Relaxed point defects in In2AlGa7As10 (P1)

Each is one defect in a periodic cell, named by the atoms that it adds and removes. Nearby atoms may have rearranged, and its site needn't be the most stable one. Unless it was free, the lattice is the bulk crystal's, which may come from another functional.

One As vacancy (Al3As29Ga21In6, charge +3), relaxed in r2SCAN+rVV10:
59
Lattice="9.0574 -0.0035 5.736 -0.0032 9.0609 5.7356 -9.0544 -9.0584 5.7368" pbc="T T T"
In 0.003 0 0.017
Ga 2.718 0.891 2.905
Ga -0.897 2.714 2.898
As 1.896 -0.971 4.24
As -1.895 0.94 4.227
As -0.026 4.52 4.305
As -3.556 -2.629 4.37
As 3.564 2.608 4.47
Ga -1.796 -3.615 5.699
In 0.013 0.016 5.743
Ga 5.467 1.713 5.721
Al 1.731 3.629 5.744
Ga 3.625 -1.778 5.759
Ga -1.776 5.439 5.761
As -2.581 -5.502 7.058
As 2.629 -3.574 7.08
As -6.452 -3.515 7.052
As -4.569 0.055 7.114
As 6.382 3.508 7.113
As -2.632 3.578 7.077
As 2.603 5.455 7.117
As 4.531 -0.009 7.179
As -8.09 -7.157 7.269
As -0.942 -1.938 7.272
As 0.957 1.898 7.28
As -0.955 7.173 7.264
Ga -2.581 -0.543 8.294
In -4.701 -4.869 8.352
Ga -0.892 -6.368 8.599
Ga -8.177 -2.78 8.625
Ga 0.953 -2.718 8.613
Ga 6.319 -0.895 8.597
Ga 2.768 0.919 8.592
Ga -6.292 0.96 8.61
Ga -0.895 2.787 8.59
In 4.53 4.555 8.646
Ga 0.86 6.323 8.638
As -1.877 -8.138 9.931
As -7.158 -0.942 9.885
As 1.934 -0.945 9.938
As 0.034 -4.556 9.985
As -1.853 0.984 9.985
As -5.471 2.665 10.122
As 3.546 2.652 10.115
As -0.006 4.527 10.062
As 5.48 6.415 10.17
Ga 3.673 -1.771 11.425
Ga -3.639 1.781 11.433
Ga 5.433 1.842 11.413
Al 1.795 -5.449 11.472
In 0.066 -0.014 11.458
Al 1.778 3.633 11.483
Ga -5.827 -1.596 11.74
Ga -1.415 -3.862 11.757
As -4.508 0.024 12.933
As -0.967 -1.866 12.992
As 0.967 1.889 12.993
In 4.54 4.548 14.314
Ga -2.772 -0.954 14.381

One As vacancy (Al3As29Ga21In6, charge -3), relaxed in r2SCAN+rVV10:
59
Lattice="9.0574 -0.0035 5.736 -0.0032 9.0609 5.7356 -9.0544 -9.0584 5.7368" pbc="T T T"
Ga 2.826 0.941 2.819
As 1.916 -0.936 4.175
As -1.898 0.997 4.172
As 3.649 2.756 4.312
As 0.028 4.528 4.293
As -3.579 -2.63 4.414
Ga 3.649 -1.758 5.712
In -0.004 -0.017 5.691
Ga 5.458 1.891 5.736
Al 1.811 3.579 5.739
Ga -1.771 5.414 5.728
Ga -1.778 -3.691 5.773
Ga -3.623 1.679 5.795
As 6.46 3.785 6.935
As -6.451 -3.592 7.051
As 2.674 -3.562 7.072
As -2.631 3.54 7.081
As 2.629 5.423 7.11
As -8.097 -7.155 7.24
As -2.758 -5.43 7.192
As -0.935 -1.911 7.215
As 4.549 0.039 7.152
As 0.951 1.852 7.246
As -4.444 -0.126 7.289
As -0.949 7.154 7.264
Ga 8.117 2.826 8.515
Ga -0.932 -6.23 8.626
Ga 0.893 -2.78 8.58
Ga -8.126 -2.692 8.589
Ga 6.308 -0.908 8.607
Ga -6.279 0.826 8.635
Ga 2.745 0.874 8.608
Ga -0.933 2.644 8.624
In -4.517 4.515 8.624
In 4.558 4.466 8.599
Ga 0.912 6.271 8.604
In -4.47 -3.936 8.841
Ga -2.765 -1.53 8.891
As 1.852 -0.948 9.949
As -2.003 0.828 9.924
As -1.851 -8.078 9.995
As -6.984 -1.067 10.037
As -0.009 4.461 10.045
As -0.177 -4.407 10.087
As -5.538 2.642 10.141
As 5.497 6.423 10.111
As 3.588 2.585 10.166
Ga -2.246 -3.011 11.199
Ga -4.986 -2.266 11.288
Al 1.673 -5.383 11.423
In -8.961 -0.047 11.442
Ga 3.578 -1.76 11.496
In -0.049 0.068 11.502
Ga -3.643 1.788 11.515
Al 1.801 3.614 11.498
As -4.533 -0.122 12.808
As -0.955 -1.841 13.037
As 0.971 1.919 13.054
Ga -2.736 -0.825 14.342

One As vacancy (Al3As29Ga21In6, charge +1), loosely relaxed in r2SCAN+rVV10:
59
Lattice="9.0574 -0.0035 5.736 -0.0032 9.0609 5.7356 -9.0544 -9.0584 5.7368" pbc="T T T"
Ga 2.775 0.954 2.863
As 1.919 -0.936 4.199
As -1.891 0.943 4.197
As 3.648 2.732 4.341
As -0.008 4.51 4.284
As -3.563 -2.635 4.403
Ga -5.44 -1.828 5.746
Ga 3.62 -1.804 5.725
In 0.014 0 5.722
Ga 5.398 1.719 5.687
Al 1.79 3.572 5.694
Ga -1.778 5.417 5.723
Al -7.206 -5.401 5.829
Ga -1.806 -3.682 5.757
As 2.625 -3.591 7.067
As -4.586 0.026 7.136
As 6.393 3.499 7.051
As -2.637 3.569 7.074
As 2.594 5.437 7.08
As -8.093 -7.179 7.247
As -2.705 -5.416 7.218
As -6.243 -3.601 7.225
As 4.519 -0.035 7.159
As -0.928 -1.921 7.256
As 0.966 1.876 7.263
As -0.968 7.153 7.252
Ga -2.67 -0.702 8.425
Ga -0.903 -6.329 8.582
In 4.537 -4.515 8.597
Ga 0.925 -2.757 8.612
Ga 6.302 -0.916 8.598
Ga -6.321 0.94 8.616
Ga 2.758 0.869 8.6
Ga -0.902 2.744 8.578
Ga 8.164 2.729 8.594
In 4.532 4.506 8.593
Ga 0.871 6.327 8.618
In -4.176 -4.041 9.104
As -1.889 -8.143 9.919
As -7.214 -0.972 9.855
As 0.041 -4.553 10.041
As 1.905 -0.98 9.958
As -1.915 0.988 10.014
As 3.556 2.617 10.113
As -5.495 2.662 10.132
As -0.01 4.511 10.052
As 5.478 6.394 10.122
Ga -1.805 -3.762 11.41
Ga 5.444 1.797 11.435
In 0.009 -0.036 11.465
Ga -3.661 1.866 11.526
Al 1.777 3.605 11.469
In 9.04 9.045 11.47
Ga -5.702 -1.699 11.58
As -1.024 -1.966 12.895
As -4.508 -0.016 12.88
As 0.943 1.873 12.981
Ga 0.897 -2.829 14.245
Ga -2.741 -0.956 14.331

One As vacancy (Al3As29Ga21In6, charge -1), relaxed in r2SCAN+rVV10:
59
Lattice="9.0574 -0.0035 5.736 -0.0032 9.0609 5.7356 -9.0544 -9.0584 5.7368" pbc="T T T"
Ga 2.847 1.016 2.858
Ga -0.867 2.761 2.861
As 1.943 -0.905 4.18
As -1.89 0.962 4.181
As 3.753 2.86 4.306
As 0.05 4.522 4.305
As -3.588 -2.634 4.37
Ga -1.757 -3.671 5.688
Ga 3.618 -1.784 5.744
In 0.015 0.001 5.692
Ga -3.62 1.762 5.711
Ga 5.46 1.819 5.745
Al 1.871 3.623 5.718
Ga -1.753 5.414 5.735
As -2.661 -5.466 7.08
As -6.385 -3.58 7.056
As 2.578 -3.571 7.092
As -4.586 -0.004 7.109
As -2.656 3.557 7.067
As 6.406 3.587 7.138
As 2.694 5.461 7.093
As -8.064 -7.155 7.248
As -0.978 -1.894 7.186
As 4.519 0.013 7.159
As 0.975 1.886 7.219
As -0.928 7.154 7.256
Ga -2.993 -1.292 8.496
Ga -0.948 -6.255 8.65
In 4.498 -4.54 8.592
In -4.227 -3.924 8.643
Ga 0.801 -2.762 8.609
Ga -8.074 -2.74 8.599
Ga 6.311 -0.908 8.579
Ga -6.319 0.839 8.63
Ga 2.726 0.877 8.601
Ga -0.954 2.625 8.563
Ga 0.938 6.303 8.589
In 4.503 4.47 8.688
As 1.795 -0.943 9.926
As -2.056 0.761 9.873
As -6.856 -1.119 10.026
As 0.002 4.448 9.997
As -1.782 -8.1 10.053
As -0.281 -4.382 10.131
As -5.582 2.657 10.121
As 3.525 2.582 10.173
As 5.491 6.417 10.154
Ga 3.548 -1.765 11.404
Al 1.656 -5.359 11.451
Ga -4.833 -2.09 11.537
In -8.855 -0.088 11.47
In -0.106 0.024 11.482
Ga -3.67 1.793 11.455
Al 1.747 3.592 11.516
Ga -2.303 -3.383 11.598
As -4.458 -0.02 12.915
As -0.964 -1.872 13.068
As 0.906 1.878 13.057
Ga -2.697 -0.832 14.428

One As vacancy (Al3As29Ga21In6, charge -2, atomic moments summing to 0.6 μB), relaxed in r2SCAN+rVV10:
59
Lattice="9.0574 -0.0035 5.736 -0.0032 9.0609 5.7356 -9.0544 -9.0584 5.7368" pbc="T T T"
Ga 2.851 0.977 2.833
As 1.936 -0.916 4.179
As -1.889 0.976 4.181
As 3.713 2.809 4.317
As 0.046 4.524 4.304
As -3.585 -2.632 4.387
Ga -1.778 -3.684 5.731
Ga 3.634 -1.774 5.729
In 0.011 -0.009 5.692
Ga -3.623 1.735 5.74
Ga 5.462 1.841 5.749
Al 1.849 3.603 5.734
Ga -1.753 5.419 5.735
As -6.409 -3.578 7.063
As 2.619 -3.569 7.08
As -2.644 3.554 7.07
As 6.437 3.659 7.063
As 2.669 5.446 7.102
As -8.071 -7.155 7.246
As -2.726 -5.433 7.153
As -0.958 -1.901 7.194
As -4.528 -0.04 7.177
As 4.532 0.02 7.161
As 0.961 1.87 7.232
As -0.932 7.16 7.262
Ga -0.949 -6.245 8.635
Ga 0.842 -2.769 8.593
Ga -8.099 -2.712 8.598
Ga -2.915 -1.36 8.642
Ga 6.314 -0.908 8.594
Ga -6.311 0.843 8.627
Ga 2.732 0.876 8.603
Ga -0.948 2.635 8.591
Ga 8.169 2.782 8.569
In 4.53 4.47 8.649
Ga 0.93 6.289 8.598
In -4.346 -3.89 8.785
As 1.823 -0.948 9.935
As -2.032 0.795 9.902
As -1.823 -8.093 10.02
As -6.927 -1.081 10.027
As -0.013 4.456 10.019
As -0.213 -4.405 10.106
As -5.558 2.651 10.129
As 5.497 6.419 10.137
As 3.549 2.587 10.165
Al 1.678 -5.368 11.444
Ga -2.256 -3.275 11.439
Ga -4.899 -2.197 11.375
Ga 3.564 -1.762 11.446
In -8.91 -0.059 11.452
In -0.081 0.032 11.488
Ga -3.659 1.793 11.494
Al 1.764 3.603 11.502
As -4.496 -0.091 12.844
As 0.925 1.898 13.046
As -0.958 -1.863 13.058
In 4.514 4.517 14.339
Ga -2.724 -0.833 14.381

One As vacancy (Al3As29Ga21In6, charge -4, atomic moments summing to 0.6 μB), relaxed in r2SCAN+rVV10:
59
Lattice="9.0574 -0.0035 5.736 -0.0032 9.0609 5.7356 -9.0544 -9.0584 5.7368" pbc="T T T"
Ga 2.832 0.942 2.837
As 1.905 -0.933 4.186
As -1.894 0.979 4.196
As 3.628 2.732 4.344
As 0.025 4.528 4.293
As -3.574 -2.636 4.42
Ga 3.639 -1.773 5.708
In -0.013 -0.038 5.736
Ga 5.445 1.862 5.746
Ga -1.774 5.423 5.72
Ga -1.767 -3.661 5.8
Ga -3.637 1.699 5.78
Al 1.816 3.612 5.752
As 6.456 3.728 6.969
As 2.657 5.503 7.048
As -6.403 -3.607 7.093
As 2.658 -3.572 7.073
As -2.63 3.553 7.078
As -2.735 -5.433 7.177
As 4.54 0.015 7.161
As -8.087 -7.153 7.251
As -1.003 -1.884 7.287
As -4.453 -0.094 7.268
As 0.952 1.874 7.254
As -0.948 7.162 7.261
Ga 8.116 2.8 8.532
Ga -0.918 -6.236 8.617
Ga 0.869 -2.783 8.58
Ga 6.309 -0.915 8.615
Ga -6.291 0.84 8.613
Ga 2.737 0.872 8.615
Ga -0.927 2.677 8.642
In -4.522 4.514 8.626
In 4.535 4.491 8.561
Ga 0.938 6.28 8.584
In -4.39 -4.004 8.913
Ga -2.899 -1.48 9.002
As -1.977 0.853 9.915
As -1.865 -8.081 9.982
As -7.02 -1.035 10.015
As 1.861 -0.968 9.953
As -0.005 4.505 10.044
As -0.113 -4.45 10.091
As -5.507 2.627 10.142
As 3.583 2.608 10.144
As 5.491 6.424 10.099
Ga -2.298 -3.151 11.108
Ga -4.913 -2.144 11.17
Al 1.727 -5.386 11.438
In -8.975 -0.025 11.436
Ga 3.588 -1.769 11.514
In -0.06 0.024 11.496
Ga -3.602 1.786 11.513
Al 1.786 3.61 11.485
As -4.53 -0.089 12.825
As -0.983 -1.912 12.986
As 0.959 1.902 13.028
Ga 0.923 -2.688 14.308
Ga -2.721 -0.839 14.316

One Ga vacancy (Al3As30Ga20In6, charge -3), loosely relaxed in r2SCAN+rVV10:
59
Lattice="9.0574 -0.0035 5.736 -0.0032 9.0609 5.7356 -9.0544 -9.0584 5.7368" pbc="T T T"
Ga -2.797 -0.995 2.946
Ga 2.751 0.891 2.874
Ga -0.911 2.723 2.875
In -4.475 -4.421 2.969
As 1.891 -0.965 4.221
As -1.932 0.952 4.216
As 0.01 4.519 4.293
As 3.583 2.648 4.374
As -3.779 -2.504 4.586
Ga -1.857 -3.574 5.647
In -0.036 -0.008 5.744
Ga 5.432 1.763 5.728
Al 1.78 3.603 5.738
Ga -1.768 5.416 5.748
Al -7.234 -5.361 5.806
Ga 3.631 -1.79 5.757
Ga -3.669 1.715 5.821
As -6.352 -3.369 6.891
As -4.621 -0.176 7.032
As -2.636 -5.458 7.076
As 2.638 -3.578 7.104
As -2.665 3.583 7.099
As 6.427 3.572 7.068
As 2.639 5.481 7.069
As 4.521 -0.001 7.193
As -8.093 -7.167 7.258
As -0.974 -1.909 7.264
As 0.961 1.883 7.27
As -0.969 7.178 7.262
In -4.633 -4.475 8.5
Ga -8.073 -2.813 8.51
Ga -2.818 -0.843 8.536
Ga -0.89 -6.288 8.576
Ga 0.928 -2.639 8.643
Ga -6.198 0.895 8.556
Ga -0.914 2.754 8.598
In 4.523 4.498 8.614
Ga 0.895 6.303 8.59
Ga 2.683 0.793 8.678
As -1.884 -8.101 9.935
As -7.162 -0.963 9.911
As 0.027 -4.527 10.034
As -1.871 0.94 9.952
As 0.002 4.53 10.047
As -3.57 -2.642 10.091
As 2.129 -1.099 10.104
As 3.564 2.609 10.134
As -5.489 2.652 10.135
As 5.491 6.415 10.125
Ga -1.769 -3.615 11.448
Ga -5.424 -1.782 11.431
In 0.117 -0.05 11.382
In -9.034 -0.009 11.452
Ga -3.608 1.807 11.453
Al 1.789 3.625 11.491
As -4.524 -0.001 12.893
As -0.936 -1.886 12.981
As 0.97 1.873 12.994
Ga -2.735 -0.912 14.322

One Ga vacancy (Al3As30Ga20In6, charge -2, atomic moments summing to 0.6 μB), relaxed in r2SCAN+rVV10:
59
Lattice="9.0574 -0.0035 5.736 -0.0032 9.0609 5.7356 -9.0544 -9.0584 5.7368" pbc="T T T"
In -4.5 -4.456 2.947
Ga 2.754 0.902 2.874
Ga -0.903 2.737 2.873
As 1.895 -0.957 4.219
As -1.927 0.972 4.213
As -0.003 4.519 4.313
As 3.575 2.658 4.38
As -3.761 -2.497 4.504
Ga -1.873 -3.57 5.706
Ga 3.634 -1.791 5.746
In -0.029 0.002 5.74
Ga 5.434 1.778 5.712
Al -7.242 -5.363 5.818
Ga -3.656 1.731 5.824
Al 1.774 3.605 5.753
Ga -1.772 5.428 5.757
As -6.37 -3.376 6.904
As -4.585 -0.165 7.034
As -2.655 -5.462 7.084
As 2.639 -3.596 7.079
As -2.649 3.586 7.104
As 6.434 3.57 7.064
As 2.634 5.491 7.073
As 4.531 0.008 7.169
As -8.096 -7.171 7.256
As -0.989 -1.889 7.274
As 0.954 1.88 7.286
As -0.962 7.19 7.258
In -4.639 -4.464 8.517
Ga -8.076 -2.84 8.536
Ga -0.893 -6.3 8.575
Ga 0.921 -2.696 8.607
Ga 6.279 -0.945 8.647
Ga -2.81 -0.817 8.568
Ga -6.192 0.877 8.561
Ga -0.917 2.754 8.62
In 4.529 4.502 8.604
Ga 0.89 6.314 8.596
Ga 2.717 0.797 8.663
As -1.887 -8.103 9.926
As -7.162 -0.97 9.901
As 0.027 -4.543 10.025
As 2.093 -1.118 10.04
As -1.839 0.937 9.985
As -3.565 -2.633 10.091
As -5.498 2.643 10.141
As 3.565 2.601 10.132
As -0.028 4.549 10.053
As 5.493 6.413 10.123
Ga -1.767 -3.622 11.446
Ga -5.427 -1.777 11.432
In 0.125 -0.072 11.439
In -9.035 0.002 11.444
Ga -3.61 1.798 11.456
Al 1.773 3.612 11.476
As -4.528 0 12.895
As -0.932 -1.915 12.999
As 0.985 1.865 13.002
Ga -2.737 -0.914 14.32

One Al vacancy (Al2As30Ga21In6, charge -3), loosely relaxed in r2SCAN+rVV10:
59
Lattice="9.0574 -0.0035 5.736 -0.0032 9.0609 5.7356 -9.0544 -9.0584 5.7368" pbc="T T T"
Ga 2.663 0.925 2.813
Ga -0.79 2.692 2.779
As 1.905 -0.962 4.214
As -1.881 0.962 4.19
As 0.009 4.524 4.273
As -3.61 -2.644 4.396
As 3.574 2.634 4.367
As -5.718 -6.339 4.591
Ga -1.82 -3.637 5.745
Ga 3.628 -1.798 5.748
In -0.005 -0.019 5.733
Ga -3.61 1.774 5.728
Ga 5.448 1.792 5.703
Al 1.789 3.627 5.714
Ga -1.756 5.433 5.731
In -8.979 -8.953 5.796
Ga -5.484 -1.842 5.827
As -6.548 -3.76 6.894
As -7.948 -6.954 7.102
As -2.662 -5.5 7.079
As 2.633 -3.578 7.107
As -2.657 3.592 7.09
As 6.454 3.573 7.063
As 2.639 5.487 7.075
As -4.538 0.012 7.175
As 4.537 0.002 7.168
As -0.945 7.194 7.246
As -0.959 -1.905 7.267
As 0.961 1.895 7.253
In -4.633 -4.469 8.509
Ga -8.055 -2.765 8.527
Ga -0.892 -6.198 8.644
Ga -2.757 -0.902 8.607
Ga 6.307 -0.931 8.622
Ga 2.743 0.88 8.617
Ga -0.918 2.739 8.594
In 4.559 4.52 8.583
Ga 0.896 6.309 8.6
Ga 0.851 -2.824 8.665
Ga -6.242 0.988 8.696
In -4.596 4.418 8.7
As -1.856 -8.092 9.945
As -7.163 -0.947 9.938
As 1.891 -0.973 9.954
As -1.899 0.956 9.961
As -0.009 4.523 10.045
As -3.577 -2.657 10.114
As 3.571 2.639 10.127
As 5.492 6.424 10.128
As 0.185 -4.623 10.176
Ga -1.703 -3.654 11.379
Ga -3.719 1.822 11.387
Ga -5.42 -1.752 11.458
In 0.01 0.007 11.498
Al 1.776 3.621 11.501
As -4.528 0.016 12.917
As -0.956 -1.915 12.993
As 0.961 1.9 13.03
Ga -2.731 -0.884 14.331

One Al vacancy (Al2As30Ga21In6, charge -2, atomic moments summing to 0.6 μB), relaxed in r2SCAN+rVV10:
59
Lattice="9.0574 -0.0035 5.736 -0.0032 9.0609 5.7356 -9.0544 -9.0584 5.7368" pbc="T T T"
Ga 2.641 0.911 2.832
Ga -0.781 2.677 2.802
As 1.912 -0.977 4.226
As -1.883 0.957 4.202
As 0.013 4.528 4.262
As -3.613 -2.64 4.392
As 3.569 2.628 4.364
As -5.702 -6.351 4.529
Ga -1.818 -3.63 5.742
Ga 3.648 -1.79 5.746
In 0.006 -0.012 5.736
Ga -3.609 1.774 5.732
Ga 5.452 1.794 5.7
Al 1.785 3.629 5.712
Ga -1.75 5.427 5.724
In -8.978 -8.974 5.821
Ga -5.476 -1.827 5.825
As -6.549 -3.731 6.876
As -7.956 -6.975 7.11
As -2.673 -5.488 7.088
As 2.651 -3.574 7.091
As -2.652 3.593 7.08
As 6.462 3.553 7.089
As 2.639 5.487 7.073
As -4.53 0.009 7.174
As 4.546 0.01 7.167
As -0.951 7.175 7.247
As -0.975 -1.894 7.268
As 0.96 1.903 7.259
In -4.649 -4.469 8.521
Ga -8.039 -2.768 8.539
Ga -0.878 -6.263 8.622
Ga 0.892 -2.772 8.619
Ga -2.767 -0.902 8.626
Ga 6.317 -0.926 8.621
Ga 2.752 0.893 8.609
Ga -0.923 2.75 8.595
In 4.552 4.523 8.594
Ga 0.898 6.309 8.6
Ga -6.254 0.954 8.677
In -4.578 4.439 8.679
As -7.172 -0.948 9.947
As -1.849 -8.11 9.952
As 1.902 -0.958 9.952
As -1.924 0.972 9.958
As -0.011 4.527 10.047
As 0.118 -4.562 10.091
As -3.569 -2.668 10.126
As 3.573 2.635 10.135
As 5.503 6.423 10.124
Ga -3.722 1.819 11.432
Ga -1.722 -3.651 11.459
Ga -5.427 -1.755 11.463
In -0.012 -0.003 11.476
Al 1.775 3.623 11.497
As -4.546 0.015 12.924
As -0.94 -1.909 13.015
As 0.968 1.875 13.009
Ga -2.74 -0.886 14.336

One In vacancy (Al3As30Ga21In5, charge -3), loosely relaxed in r2SCAN+rVV10:
59
Lattice="9.0574 -0.0035 5.736 -0.0032 9.0609 5.7356 -9.0544 -9.0584 5.7368" pbc="T T T"
In -4.53 -4.532 2.901
Ga 2.825 0.988 2.921
As 1.909 -0.94 4.194
As -1.888 0.958 4.205
As 3.714 2.88 4.178
As 0.026 4.527 4.29
As -3.577 -2.623 4.416
Ga 5.345 1.833 5.641
Al 1.887 3.577 5.647
Ga 3.624 -1.784 5.726
In 0.004 -0.025 5.742
Ga -3.631 1.759 5.737
Ga -1.759 5.428 5.72
Al -7.236 -5.332 5.804
Ga -1.847 -3.722 5.824
Ga -5.484 -1.879 5.818
As 6.432 3.571 7.042
As 2.632 5.482 7.039
As 2.631 -3.576 7.083
As 4.531 0.015 7.145
As -2.639 3.575 7.076
As -4.544 -0.014 7.177
As 0.983 1.899 7.233
As -8.071 -7.159 7.259
As -2.92 -5.336 7.304
As -6.158 -3.71 7.276
As -0.989 -1.89 7.265
As -0.955 7.176 7.254
Ga -1.012 -6.241 8.539
Ga -8.055 -2.795 8.501
Ga 0.869 -2.751 8.609
Ga 6.295 -0.912 8.602
Ga -6.322 0.908 8.621
Ga 2.745 0.87 8.607
Ga -0.894 2.731 8.595
Ga 8.162 2.757 8.576
In 4.535 4.523 8.562
Ga 0.914 6.301 8.591
Ga -2.818 -0.988 8.699
As -3.705 -2.909 9.916
As -7.158 -0.977 9.943
As -1.888 -8.091 9.952
As 1.898 -0.979 9.972
As -1.924 0.959 9.958
As -0.001 -4.535 10.06
As 3.569 2.631 10.122
As -0.023 4.529 10.055
As 5.489 6.415 10.117
As -5.495 2.635 10.159
Ga -1.87 -3.564 11.386
Ga -5.317 -1.818 11.385
In -0.014 0.006 11.474
Al 1.77 3.618 11.475
Ga -3.574 1.888 11.558
As -4.518 -0.004 12.884
As -0.945 -1.919 12.985
As 0.924 1.914 13.01
Ga -2.729 -0.886 14.327
In 0.022 0.02 17.189

One In vacancy (Al3As30Ga21In5, charge -2, atomic moments summing to 0.6 μB), loosely relaxed in r2SCAN+rVV10:
59
Lattice="9.0574 -0.0035 5.736 -0.0032 9.0609 5.7356 -9.0544 -9.0584 5.7368" pbc="T T T"
In -4.526 -4.534 2.887
Ga 2.827 0.975 2.929
As 1.91 -0.944 4.195
As -1.889 0.96 4.202
As 0.031 4.5 4.301
As -3.574 -2.617 4.394
Ga 3.628 -1.78 5.727
In 0.007 -0.016 5.737
Ga -3.63 1.764 5.732
Ga 5.336 1.839 5.652
Al 1.901 3.562 5.658
Ga -1.76 5.424 5.721
Al -7.237 -5.379 5.788
Ga -1.839 -3.68 5.808
Ga -5.449 -1.863 5.808
As 6.426 3.574 7.042
As 2.632 5.479 7.038
As 2.631 -3.568 7.085
As 4.526 0.019 7.145
As -2.635 3.57 7.073
As -6.163 -3.718 7.229
As -4.546 -0.004 7.178
As 0.988 1.89 7.243
As -0.957 7.172 7.248
As -8.073 -7.178 7.259
As -2.919 -5.325 7.262
As -0.989 -1.871 7.271
Ga -1.023 -6.227 8.594
Ga -8.047 -2.821 8.554
Ga 0.876 -2.74 8.606
Ga 6.299 -0.9 8.592
Ga -6.343 0.902 8.608
Ga 2.751 0.868 8.622
Ga -0.891 2.736 8.594
Ga 8.16 2.751 8.574
In 4.531 4.522 8.57
Ga 0.914 6.306 8.59
Ga -2.819 -0.975 8.708
As -5.332 -6.171 9.885
As -3.704 -2.911 9.9
As -7.156 -0.982 9.938
As -1.899 -8.092 9.953
As 1.892 -0.979 9.987
As -1.915 0.966 9.968
As -0.004 -4.51 10.069
As -5.498 2.623 10.133
As 3.563 2.635 10.13
As -0.026 4.533 10.054
As 5.492 6.413 10.117
Ga -1.877 -3.557 11.403
Ga -5.32 -1.828 11.39
In -9.04 0.013 11.458
In -0.015 0.009 11.489
Ga -3.602 1.87 11.546
Al 1.765 3.629 11.481
As -4.509 -0.019 12.881
As -0.917 -1.929 12.991
As 0.891 1.933 13.014
Ga -2.72 -0.895 14.333

One interstitial As atom (Al3As31Ga21In6, charge +1), loosely relaxed in r2SCAN+rVV10:
61
Lattice="9.0574 -0.0035 5.736 -0.0032 9.0609 5.7356 -9.0544 -9.0584 5.7368" pbc="T T T"
Ga 2.628 0.82 2.778
Ga -0.775 2.736 2.935
As 1.807 -0.967 4.197
As -1.889 0.989 4.199
As 3.065 2.69 4.267
As -0.096 4.642 4.303
As -3.569 -2.6 4.375
Ga -1.792 -3.611 5.732
Ga 3.538 -1.823 5.676
Ga 4.579 1.62 5.733
Ga -3.618 1.797 5.719
In -0.042 0.011 5.755
Al 1.549 3.717 5.813
As -2.606 -5.487 7.081
As -6.371 -3.572 7.103
As 2.633 -3.582 7.055
As -2.654 3.592 7.06
As 2.612 5.512 7.063
As -8.103 -7.145 7.176
As -4.486 0.001 7.153
As 6.691 3.757 7.159
As -0.98 7.164 7.236
As -0.957 -1.896 7.263
As 4.379 -0.144 7.264
As 0.896 1.898 7.299
Ga -0.678 -6.248 8.418
In 4.531 4.51 8.508
In 4.538 -4.505 8.591
Ga -8.103 -2.707 8.593
Ga 0.935 -2.712 8.563
Ga -2.744 -0.924 8.615
Ga 6.346 -0.873 8.6
Ga -6.229 0.921 8.595
Ga -0.965 2.749 8.614
Ga 0.863 6.285 8.595
In -4.503 -4.592 8.683
Ga 2.656 0.894 8.671
As -1.458 -8.162 9.767
As -7.034 -0.962 9.929
As 0.086 -4.488 10
As 1.865 -0.972 9.988
As -1.92 0.949 9.955
As -0.027 4.517 10.031
As 3.617 2.646 10.067
As -5.454 2.659 10.121
As 5.413 6.443 10.082
As -3.524 -2.654 10.166
As -2.63 -6.277 10.696
Al 1.835 -5.392 11.447
Al 1.845 3.676 11.371
Ga -1.605 -3.44 11.485
Ga -5.36 -1.77 11.49
Ga 3.634 -1.773 11.475
In -8.894 -0.094 11.504
In 0.013 0.085 11.465
Ga -3.614 1.803 11.468
Ga 7.166 5.475 11.45
As -4.525 0.04 12.931
As 1.15 1.934 12.875
As -0.891 -1.736 13.057
Ga -2.772 -0.864 14.362

One interstitial As atom (Al3As31Ga21In6, charge +3), relaxed in r2SCAN+rVV10:
61
Lattice="9.0574 -0.0035 5.736 -0.0032 9.0609 5.7356 -9.0544 -9.0584 5.7368" pbc="T T T"
In -4.491 -4.493 2.852
Ga 2.646 0.665 3.093
As -1.901 0.951 4.197
As 1.816 -1.151 4.345
As -0.039 4.53 4.314
As -3.56 -2.617 4.376
As 3.559 2.617 4.373
Ga -1.774 -3.61 5.678
Ga 5.456 1.738 5.727
Al 1.744 3.639 5.723
Ga -1.816 5.435 5.745
In -0.007 8.973 5.698
Ga 3.669 -1.837 5.788
In -0.058 0.009 5.762
As -2.67 -5.476 7.042
As -6.475 -3.623 7.044
As 2.629 -3.615 7.09
As -2.645 3.552 7.061
As 6.413 3.554 7.054
As 2.638 5.474 7.075
As -5.507 -6.512 7.165
As -0.983 -1.92 7.242
As -4.548 -0.01 7.151
As 4.519 -0.009 7.16
As 0.996 1.876 7.233
As -8.114 -7.201 7.253
As -0.976 7.15 7.269
Ga -2.762 -0.906 8.548
Ga -0.865 2.774 8.524
Ga -0.935 -6.342 8.563
Ga 0.905 -2.717 8.555
Ga 6.305 -0.889 8.587
Ga 2.762 0.891 8.606
Ga 8.103 2.777 8.642
In 4.531 4.505 8.604
Ga 0.865 6.235 8.571
In -4.462 -4.337 8.715
As -1.755 0.91 9.821
As -0.123 -4.479 9.937
As -7.189 -0.995 9.9
As 1.913 -0.98 9.929
As -1.871 -8.098 9.955
As -0.011 4.482 10.034
As -5.531 2.625 10.1
As 3.565 2.62 10.119
As 5.471 6.411 10.115
As -3.56 -2.497 10.228
Al 1.6 -5.391 11.33
Ga -3.438 1.741 11.28
Ga 3.639 -1.8 11.436
Ga 5.42 1.771 11.443
Ga -1.802 -3.629 11.498
Ga -5.525 -1.765 11.466
In 0.058 -0.017 11.468
Al 1.786 3.609 11.457
As -4.514 0.021 12.892
As -0.96 -1.887 12.973
As 0.944 1.903 12.989
Ga 0.85 -2.793 14.337
Ga 2.711 0.841 14.305
Ga -2.695 -0.909 14.4
